Relaxed structures from a DFT study of one Y atom on free-standing monolayer 1T-SnS2 with two S vacancies, one in each face and as close as they can be

They can include metastable forms and reference structures, such as a clean host or a free molecule. Learned potentials proposed many of the starting structures, and made any amorphous part.

A slab (S30Sn16Y, net moment 1 μB), relaxed in r2SCAN+rVV10:
47
Lattice="14.6204 0 0 -7.3102 12.6617 0 0 0 17" pbc="T T F"
S 0.97 2.904 6.442
S -4.438 11.936 6.87
S 11.717 2.711 7.043
S 4.761 2.753 7.068
S 9.915 5.952 7.11
S -0.961 5.775 7.175
S 2.822 5.904 7.185
S 6.406 5.955 7.247
S -2.757 8.931 7.238
S 8.226 2.617 7.269
S 0.903 8.968 7.296
S -0.881 12.169 7.274
S 4.544 9.114 7.437
S 8.131 9.258 7.445
S 2.745 12.058 7.365
Sn 13.782 1.337 7.731
Sn 2.661 1.573 7.692
Sn 11.703 4.83 8.387
Sn 0.961 4.621 8.477
Sn 4.629 4.821 8.646
Sn -2.776 11.103 8.638
Sn 10.067 1.548 8.718
Sn 6.376 1.603 8.739
Sn 8.2 4.773 8.673
Sn -0.936 7.895 8.716
Sn -4.604 7.982 8.724
Sn 2.677 7.866 8.787
Sn 6.38 8.013 8.836
Sn 0.836 11.075 8.789
Sn -6.323 11.267 9.049
Sn 4.332 10.987 9.151
S -0.322 2.801 9.785
S 11.917 0.54 10.111
S 10.17 3.719 10.075
S -2.768 6.735 10.083
S 0.811 6.722 10.117
S 4.487 0.521 10.194
S 8.189 0.562 10.217
S 6.403 3.731 10.163
S 2.859 3.947 10.224
S 4.576 6.873 10.212
S 8.243 6.878 10.192
S -0.994 9.994 10.181
S -4.475 9.988 10.271
S 2.51 9.894 10.396
S 6.33 10.047 10.385
Y 2.034 1.57 10.558

A slab (S30Sn16Y, net moment 1 μB), relaxed in r2SCAN+rVV10:
47
Lattice="14.6204 0 0 -7.3102 12.6617 0 0 0 17" pbc="T T F"
S 1.079 2.958 6.439
S -4.381 11.897 6.725
S 11.535 2.793 6.861
S 4.723 2.712 7.051
S -0.956 5.822 7.102
S 8.228 2.657 7.19
S 2.819 5.847 7.201
S 9.992 5.891 7.248
S -0.892 12.123 7.244
S 6.395 5.856 7.302
S 0.884 8.941 7.319
S -2.763 8.976 7.306
S 8.118 8.998 7.35
S 2.755 11.981 7.312
S 4.543 9.04 7.43
Sn 13.628 1.463 7.551
Sn 2.637 1.497 7.663
Sn 0.914 4.66 8.393
Sn 11.881 4.68 8.521
Sn 8.069 11.258 8.495
Sn 10.088 1.521 8.596
Sn 6.463 1.621 8.635
Sn -2.805 11.134 8.626
Sn 4.592 4.72 8.695
Sn 8.244 4.754 8.707
Sn -0.962 7.864 8.733
Sn 2.679 7.832 8.795
Sn 10.021 7.868 8.82
Sn 0.825 11.05 8.772
Sn 6.376 7.921 8.871
Sn 4.34 10.92 9.113
S -0.728 3.168 9.561
S 12.037 0.522 9.912
S 8.28 0.544 10.135
S 10.142 3.622 10.07
S 2.692 3.661 10.091
S 6.434 3.681 10.148
S 0.834 6.645 10.093
S 4.801 0.552 10.205
S -2.635 6.609 10.173
S 4.523 6.767 10.237
S -1.057 10.006 10.183
S 8.16 6.769 10.302
S 6.299 9.989 10.334
S -4.767 10.87 10.259
S 2.504 9.908 10.39
Y 2.325 1.066 10.561

A slab (S30Sn16Y, net moment 1 μB), relaxed in r2SCAN+rVV10:
47
Lattice="14.6204 0 0 -7.3102 12.6617 0 0 0 17" pbc="T T F"
S 1.053 2.953 6.593
S -4.256 12.05 6.716
S 11.611 2.723 6.888
S -2.697 8.897 7.137
S 8.178 8.855 7.069
S -0.785 12.14 7.109
S 4.531 2.617 7.168
S 8.179 2.66 7.17
S -0.869 5.815 7.181
S 9.998 5.837 7.186
S 2.809 5.911 7.173
S 6.392 5.867 7.232
S 0.965 8.956 7.282
S 4.572 9.137 7.444
S 2.885 12.055 7.369
Sn -0.862 1.718 7.537
Sn -6.159 11.126 8.013
Sn 2.627 1.501 8.498
Sn 0.974 4.676 8.483
Sn -2.684 11.089 8.455
Sn 6.368 1.587 8.614
Sn 10.021 1.609 8.615
Sn 11.844 4.751 8.625
Sn -4.543 7.927 8.626
Sn 4.574 4.745 8.65
Sn 8.204 4.768 8.661
Sn -0.918 7.876 8.694
Sn 6.404 7.962 8.738
Sn 0.851 11.073 8.721
Sn 2.698 7.845 8.791
Sn 4.293 10.962 9.19
S -0.643 3.066 9.765
S -4.644 10.18 9.868
Y 14.416 0.25 10.043
S 4.59 0.463 9.994
S 2.736 3.726 10.026
S 8.216 0.565 10.108
S 6.403 3.702 10.111
S 9.992 3.651 10.122
S 0.852 6.693 10.13
S 8.244 6.934 10.138
S -1.016 10.023 10.095
S -2.783 6.93 10.157
S 4.599 6.889 10.196
S 11.801 0.53 10.264
S 6.357 10.255 10.331
S 2.492 9.879 10.407

A slab (S30Sn16Y, net moment 1 μB), relaxed in r2SCAN+rVV10:
47
Lattice="14.6204 0 0 -7.3102 12.6617 0 0 0 17" pbc="T T F"
S 0.993 2.667 5.969
S 4.771 2.728 6.095
S 11.706 2.732 6.178
S -0.948 5.81 6.225
S 2.776 5.782 6.199
S 0.967 8.991 6.301
S -0.924 12.139 6.281
S 2.732 12.216 6.304
S 8.238 2.704 6.352
S 6.477 5.877 6.405
S 10.002 5.93 6.407
S 4.643 8.864 6.372
S -2.823 8.988 6.395
S -4.613 12.052 6.368
S 8.118 9.311 6.823
Sn 13.677 1.511 7.197
Sn 2.934 1.655 7.316
Sn 0.905 4.699 7.576
Sn 6.436 1.597 7.748
Sn 11.877 4.746 7.727
Sn 4.602 4.752 7.708
Sn 2.763 7.835 7.7
Sn 0.915 11.125 7.714
Y 4.796 11.194 7.676
Sn 10.017 1.591 7.846
Sn -0.901 7.911 7.766
Sn -2.709 11.093 7.81
Sn 8.237 4.77 7.865
Sn -4.571 7.949 7.986
Sn 6.357 7.896 8.029
Sn -6.244 11.291 8.501
S -0.838 3.407 8.935
S 2.695 3.549 9.008
S 4.52 0.599 9.134
S 0.94 6.739 9.146
S 6.353 3.677 9.242
S 2.713 10 9.184
S -0.852 10.056 9.223
S 8.153 0.511 9.264
S 10.093 3.731 9.28
S 4.443 6.722 9.3
S -2.67 6.777 9.28
S 8.255 6.813 9.428
S 11.779 0.493 9.507
S -4.314 9.977 9.532
S 6.147 9.927 9.723
Sn 4.205 11.096 11.031

A slab (S30Sn16Y, net moment 1 μB), relaxed in r2SCAN+rVV10:
47
Lattice="14.6204 0 0 -7.3102 12.6617 0 0 0 17" pbc="T T F"
S 11.915 1.899 6.142
S 1.253 2.905 6.194
S 4.819 2.829 6.495
S 8.193 2.798 6.511
S -0.686 6.096 6.451
S 2.404 12.084 6.501
S 9.727 6.186 6.643
S 2.878 5.997 6.799
S -2.873 9.097 6.839
Y 4.962 11.943 6.843
S -1.023 12.123 6.753
S 0.928 8.997 6.934
S 6.393 6.124 6.982
S -4.818 12.186 7.041
Sn -0.473 1.592 7.441
S 7.933 9.418 7.506
S 4.617 9.404 7.638
Sn 3.021 1.786 7.737
Sn 11.863 4.76 7.65
Sn 9.952 1.591 7.795
Sn 0.911 4.822 7.915
Sn 6.464 1.627 8.09
Sn 4.623 4.837 8.243
Sn 8.289 4.805 8.164
Sn -0.995 7.92 8.197
Sn 0.789 11.088 8.269
Sn -2.816 11.157 8.338
Sn -4.601 7.993 8.396
Sn 2.589 7.834 8.611
Sn 6.466 7.862 8.868
S -0.727 3.349 9.134
S 11.996 0.172 9.33
Sn -6.4 11.295 9.295
S 10.115 3.494 9.387
S 2.675 3.577 9.42
S 8.335 0.589 9.533
S -2.72 6.682 9.513
S 4.562 0.707 9.58
S 6.476 3.685 9.602
S 0.698 6.626 9.728
S -0.992 10.02 9.734
Sn 4.438 10.529 9.892
S 4.53 6.694 10.017
S 8.372 6.701 9.96
S -4.35 9.99 10.059
S 2.215 9.891 10.365
S 6.392 9.578 10.858

A slab (S30Sn16Y, net moment 1 μB), relaxed in r2SCAN+rVV10:
47
Lattice="14.6204 0 0 -7.3102 12.6617 0 0 0 17" pbc="T T F"
Sn 3.322 1.318 5.85
S 0.867 1.816 6.119
S -4.284 11.847 7.296
S 4.88 2.854 7.359
Y -6.756 12.341 7.385
S 2.65 5.938 7.708
S -0.826 12.094 7.685
S 8.246 2.662 7.754
S 11.817 2.709 7.79
S -0.882 5.785 7.844
S 10.02 5.918 7.817
S 6.396 5.952 7.788
S 0.92 9 7.82
S 2.828 12.171 7.843
S -2.759 8.958 7.871
S 4.609 9.036 7.882
S 8.11 9.344 8.137
Sn 6.276 1.586 9.097
Sn 4.425 4.672 9.063
Sn 8.139 4.762 9.211
Sn 0.935 11.142 9.248
Sn -2.673 11.166 9.227
Sn 9.986 1.625 9.273
Sn 13.593 1.642 9.269
Sn 11.821 4.788 9.27
Sn -0.911 7.968 9.307
Sn 2.755 7.967 9.259
Sn 0.93 4.945 9.381
Sn -4.563 7.94 9.371
Sn 6.331 7.908 9.391
Sn 4.59 11.123 9.475
S 2.556 3.397 10.156
Sn 8.21 11.029 10.16
S 4.517 0.559 10.491
S 6.263 3.69 10.584
S 8.16 0.588 10.667
S -0.912 3.694 10.692
S 9.979 3.753 10.713
S 4.465 6.743 10.689
S -0.88 10.067 10.718
S 11.845 0.669 10.836
S -2.718 6.836 10.772
S 8.213 6.858 10.755
S 0.916 6.96 10.809
S 2.728 10.067 10.774
S -4.339 9.932 10.95
S 6.249 9.821 11.15

A slab (S30Sn16Y, net moment 1 μB), relaxed in r2SCAN+rVV10:
47
Lattice="14.6204 0 0 -7.3102 12.6617 0 0 0 17" pbc="T T F"
Y -6.312 11.127 6.274
S 6.192 12.118 7.069
S 4.895 2.829 7.181
Sn 2.382 2.322 7.335
S -4.455 12.428 7.4
S 8.317 2.693 7.521
S 11.949 2.778 7.515
S 2.698 5.852 7.54
S -0.862 12.122 7.534
S 2.751 12.165 7.479
S 6.488 5.969 7.566
S 4.648 8.914 7.555
S 0.916 8.994 7.582
S -0.836 5.859 7.663
S 10.14 5.94 7.655
S -2.739 9.076 7.693
S 8.262 9.165 7.836
Sn -0.723 1.667 8.845
Sn 4.588 4.728 8.829
Sn 10.133 1.63 8.942
Sn 4.589 11.09 8.908
Sn 6.398 1.599 8.969
Sn 8.273 4.779 9.028
Sn 2.776 7.969 9.024
Sn 0.969 11.154 9.005
Sn -2.699 4.785 9.095
Sn -0.874 8.012 9.105
Sn 6.342 7.875 9.197
Sn -2.628 11.206 9.192
Sn 0.905 4.963 9.3
Sn -4.464 7.962 9.251
Sn -6.372 11.346 9.735
S 2.626 3.238 9.827
S 12.066 0.558 10.295
S 4.639 0.638 10.431
S 8.336 0.608 10.424
S 6.334 3.741 10.392
S 2.791 10.104 10.447
S 10.101 3.7 10.496
S 4.503 6.72 10.489
S -0.905 3.777 10.568
S -2.635 6.89 10.607
S 8.233 6.908 10.582
S 0.985 7.015 10.644
S 6.241 9.954 10.59
S -0.795 10.076 10.558
S -4.409 10.07 10.726

A slab (S30Sn16Y, net moment 1 μB), relaxed in r2SCAN+rVV10:
47
Lattice="14.6204 0 0 -7.3102 12.6617 0 0 0 17" pbc="T T F"
S 0.893 2.766 6.654
S -4.471 12.055 6.655
S 4.595 2.656 6.822
S -0.946 5.811 6.845
S 2.757 5.84 6.835
S -2.753 8.94 6.845
S 0.933 8.982 6.836
S -0.877 12.132 6.834
S 11.8 2.628 6.928
S 10.047 5.803 6.894
S 4.635 8.896 6.911
S 8.174 8.909 6.929
S 2.71 12.23 6.91
S 8.256 2.633 6.956
S 6.406 5.837 6.956
Sn 2.745 1.587 8.139
Sn -0.851 1.747 8.153
Sn -6.225 11.055 8.155
Sn 4.53 11.059 8.227
Sn 6.387 1.578 8.342
Sn 4.558 4.747 8.343
Sn 0.931 4.794 8.258
Sn -0.903 7.922 8.292
Sn 2.737 7.913 8.33
Sn -2.695 11.074 8.259
Sn 0.909 11.079 8.331
Sn 8.206 4.74 8.392
Sn -2.76 4.78 8.362
Sn -4.553 7.885 8.363
Sn 10.038 1.579 8.535
Sn 6.384 7.907 8.536
S 4.54 0.485 9.736
S 2.688 3.693 9.736
S 8.124 0.509 9.847
S -0.866 3.733 9.754
S 6.349 3.668 9.827
S 4.501 6.785 9.848
S -2.721 6.872 9.814
S 0.904 6.866 9.766
S -4.512 10.049 9.755
S -0.914 10.016 9.767
S 2.757 10.035 9.751
S 10.043 3.755 9.869
S 8.272 6.823 9.87
Y 6.482 12.187 10.202
S 11.541 0.669 10.345
S 6.35 9.665 10.346

A slab (S30Sn16Y, net moment 1 μB), relaxed in r2SCAN+rVV10:
47
Lattice="14.6204 0 0 -7.3102 12.6617 0 0 0 17" pbc="T T F"
S 0.996 2.881 6.679
S -4.322 12.088 6.68
S 11.714 2.708 6.92
S 8.2 8.795 6.92
S -0.926 5.847 6.986
S 10.041 5.801 7.031
S 2.807 5.883 7.013
S -2.713 8.942 6.987
S 0.978 9.009 7.045
S -0.815 12.157 7.013
S 8.212 2.635 7.108
S 6.385 5.8 7.107
S 4.624 9.012 7.141
S 2.803 12.166 7.141
S 4.474 2.587 7.152
Sn -0.833 1.772 7.901
Sn -6.196 11.059 7.904
Sn 0.957 4.778 8.372
Sn -2.697 11.107 8.373
Sn 8.213 4.745 8.541
Sn -2.736 4.785 8.462
Sn -4.537 7.904 8.463
Sn -0.89 7.931 8.463
Sn 2.746 7.901 8.541
Sn 0.902 11.094 8.541
Sn 2.575 1.49 8.578
Sn 6.364 1.585 8.553
Sn 10.052 1.596 8.598
Sn 4.551 4.724 8.553
Sn 6.405 7.913 8.597
Sn 4.475 11.028 8.708
S -0.856 3.586 9.754
S -4.635 10.132 9.755
S 0.888 6.831 9.929
S -2.732 6.867 9.946
S -0.953 10.02 9.93
S 4.617 0.434 9.963
S 8.21 0.542 10.015
S 6.397 3.697 10.025
S 10.097 3.733 9.984
S 2.681 3.787 9.963
S 4.571 6.845 10.015
S 8.278 6.884 9.984
S 2.67 9.986 10.06
Y 6.87 12.414 10.087
S 11.737 0.56 10.321
S 6.352 9.892 10.318

A slab (S30Sn16Y, net moment 1 μB), relaxed in r2SCAN+rVV10:
47
Lattice="14.6204 0 0 -7.3102 12.6617 0 0 0 17" pbc="T T F"
Sn -0.982 3.771 6.035
S 0.972 2.813 7.342
S -4.307 12.043 7.548
S 11.963 2.576 7.687
S -0.892 5.736 7.746
S 8.198 8.864 7.706
S 10.08 5.738 7.807
S 2.799 5.829 7.786
S -2.684 8.892 7.785
S -0.793 12.11 7.846
S 4.512 2.548 7.935
S 8.217 2.577 7.869
S 6.416 5.745 7.851
S 0.946 8.959 7.889
S 4.571 9.025 7.937
S 2.879 11.963 7.99
Sn -6.368 11.13 8.855
Y -0.616 1.492 9.092
Sn 1.014 4.709 9.211
Sn 10.046 7.899 9.207
Sn -2.737 11.065 9.169
Sn 6.41 1.55 9.343
Sn 4.603 4.697 9.32
Sn 8.25 4.693 9.29
Sn 11.902 4.686 9.306
Sn 2.748 7.84 9.327
Sn 6.416 7.882 9.342
Sn 2.732 1.417 9.431
Sn 10.073 1.473 9.379
Sn -0.912 7.971 9.367
Sn 0.909 11.049 9.376
Sn 4.456 10.854 9.719
S -4.702 10.119 10.538
S -0.78 3.626 10.638
S 12.141 0.415 10.703
S -2.752 6.825 10.716
S 0.892 6.774 10.716
S 8.3 6.812 10.73
S 4.647 0.422 10.793
S 8.248 0.481 10.848
S 6.448 3.66 10.797
S 10.131 3.662 10.769
S 2.751 3.789 10.761
S 4.572 6.807 10.777
S 6.409 9.903 10.844
S -0.991 10.033 10.788
S 2.591 9.873 10.965

A slab (S30Sn16Y, net moment 1 μB), relaxed in r2SCAN+rVV10:
47
Lattice="14.6204 0 0 -7.3102 12.6617 0 0 0 17" pbc="T T F"
Sn 0.84 0.446 6.076
S 6.121 12.139 7.239
S -4.483 12.214 7.503
S 0.783 2.646 7.556
S 4.537 2.765 7.721
S 8.115 2.839 7.687
S 2.699 11.979 7.716
S -0.958 12.196 7.742
S 2.591 5.849 7.806
S 6.346 5.925 7.822
S 0.799 8.964 7.811
S -1.124 5.81 7.923
S 10.041 5.922 7.932
S -2.829 9.04 7.86
S 4.457 9.001 7.853
S 8.135 9.214 7.933
Y 13.31 1.522 8.875
Sn 10.129 1.734 8.941
Sn 2.742 1.636 9.08
Sn 6.414 1.677 9.167
Sn 4.483 4.816 9.24
Sn 0.866 11.166 9.205
Sn 0.777 4.834 9.321
Sn 8.154 4.844 9.302
Sn 2.633 7.935 9.292
Sn -0.986 8.034 9.331
Sn 6.308 7.992 9.309
Sn 9.918 8.103 9.349
Sn -2.765 11.167 9.27
Sn 4.37 11.036 9.404
Sn 8.07 11.321 9.493
Sn -2.88 5.051 9.65
S 8.36 0.713 10.523
S 4.583 0.628 10.644
S -1.055 3.638 10.629
S 2.589 3.722 10.669
S 6.307 3.743 10.696
S 4.45 6.853 10.744
S -0.947 10.184 10.737
S 11.998 0.372 10.78
S 9.936 3.831 10.802
S 0.801 6.894 10.785
S 8.139 6.958 10.779
S 2.557 10.007 10.785
S 6.199 9.995 10.813
S -4.576 10.194 10.792
S -2.824 7.137 10.924

A slab (S30Sn16Y, net moment 1 μB), relaxed in r2SCAN+rVV10:
47
Lattice="14.6204 0 0 -7.3102 12.6617 0 0 0 17" pbc="T T F"
S 12.025 1.741 6.152
S 1.234 2.886 6.205
S 8.23 2.741 6.425
S 4.838 2.861 6.439
S -0.657 6.068 6.41
S 9.777 6.08 6.438
S 2.537 11.975 6.526
S -2.75 9.13 6.678
S -0.986 12.121 6.678
S 2.853 6.043 6.832
S 6.383 6.185 6.888
Y 5.174 11.761 6.92
S 0.986 8.927 6.961
S -4.817 12.221 7.003
S 7.41 9.965 7.427
Sn -0.434 1.56 7.537
Sn 11.873 4.707 7.522
Sn 10.005 1.528 7.717
Sn 3.063 1.8 7.697
S 4.387 9.271 7.701
Sn 0.906 4.793 7.912
Sn 6.505 1.625 8.017
Sn 8.305 4.821 8.023
Sn -1.009 7.915 8.123
Sn 4.647 4.858 8.195
Sn -4.557 7.963 8.184
Sn -2.818 11.146 8.244
Sn 0.794 11.083 8.2
Sn 2.545 7.791 8.694
Sn 6.414 7.968 8.753
S -0.769 3.382 9.142
S 10.129 3.488 9.267
S 12.042 0.086 9.367
S 2.701 3.569 9.394
S -2.752 6.647 9.373
Sn -6.386 11.474 9.356
S 8.371 0.572 9.475
S 4.619 0.702 9.507
S 6.53 3.705 9.505
S 0.659 6.6 9.734
S -0.998 10.012 9.663
S 8.314 6.754 9.782
S -4.38 9.983 9.89
S 4.502 6.701 9.986
Sn 4.4 10.479 9.972
S 2.187 9.784 10.412
S 6.401 9.564 10.848

A slab (S30Sn16Y, net moment 1 μB), relaxed in r2SCAN+rVV10:
47
Lattice="14.6204 0 0 -7.3102 12.6617 0 0 0 17" pbc="T T F"
Y 8.179 11.093 6.192
S -4.179 12.025 6.76
S 6.213 12.237 7.221
S 4.768 2.89 7.285
S -0.767 12.195 7.382
S 8.332 2.729 7.521
S -2.668 8.851 7.542
S 2.756 12.232 7.528
S 6.414 5.96 7.622
S 0.95 8.989 7.597
S 4.613 8.979 7.604
S 12.021 2.737 7.738
S 2.684 5.879 7.697
S 10.156 5.887 7.689
S 8.264 9.061 7.69
S -0.801 5.788 7.801
Sn 2.69 1.707 8.267
Sn -2.67 11.12 8.743
Sn 6.403 1.661 8.825
Sn 10.077 1.665 9.048
Sn 4.559 4.798 9.013
Sn 0.949 11.169 8.976
Sn 4.567 11.156 8.974
Sn 8.244 4.81 9.077
Sn -0.863 8.006 9.125
Sn 2.775 8.012 9.098
Sn -2.687 4.788 9.235
Sn -4.449 7.929 9.172
Sn 6.36 7.95 9.174
Sn -0.814 1.638 9.295
Sn 0.944 5.001 9.526
Sn -6.326 11.32 9.481
S 4.322 0.639 9.999
S 8.152 0.63 10.408
S 2.779 3.619 10.413
S 6.34 3.678 10.431
S -0.903 10.194 10.418
S 11.835 0.535 10.531
S -4.358 10.064 10.488
S 2.753 10.138 10.487
S 10.054 3.725 10.591
S -2.678 6.933 10.645
S 4.566 6.884 10.576
S 8.254 6.987 10.566
S 6.351 10.095 10.56
S 0.964 7.144 10.74
S -0.916 3.848 10.808

A slab (S30Sn16), relaxed in r2SCAN+rVV10:
46
Lattice="14.6204 0 0 -7.3102 12.6617 0 0 0 17" pbc="T T F"
S 4.75 2.745 6.25
S 8.296 2.651 6.422
S 2.729 5.778 6.442
S 10.086 5.826 6.431
S 6.441 5.864 6.423
S -0.943 12.141 6.443
S 0.903 2.539 6.453
S 12.002 2.467 6.521
S -0.932 5.764 6.463
S 4.538 8.935 6.534
S -2.788 8.977 6.465
S 0.892 8.959 6.486
S 8.134 9.163 6.523
S 2.699 12.126 6.537
S -4.661 12.178 6.454
Sn 2.979 1.723 7.551
Sn 10.053 1.465 7.914
Sn 6.477 1.595 7.856
Sn 0.933 4.731 7.895
Sn 11.892 4.71 7.918
Sn 4.617 4.816 7.855
Sn 8.243 4.762 7.854
Sn -0.91 7.919 7.938
Sn 10.022 7.947 7.921
Sn 2.785 7.96 7.927
Sn 6.291 7.979 7.916
Sn -2.75 11.109 7.896
Sn 0.975 11.099 7.928
Sn 13.699 1.448 8.063
Sn 8.1 11.143 8.063
S 4.497 0.618 9.264
S 2.781 3.59 9.263
S 6.401 3.699 9.312
S 10.063 3.672 9.324
S 8.209 6.882 9.325
S 8.174 0.554 9.429
S -0.829 3.604 9.393
S 0.916 6.806 9.358
S 4.562 6.806 9.429
S -2.753 6.855 9.376
S -4.607 10.147 9.394
S -0.96 10.057 9.358
S 2.444 9.854 9.628
S 11.838 0.713 9.657
S 6.534 9.897 9.659
Sn 4.449 11.011 10.75
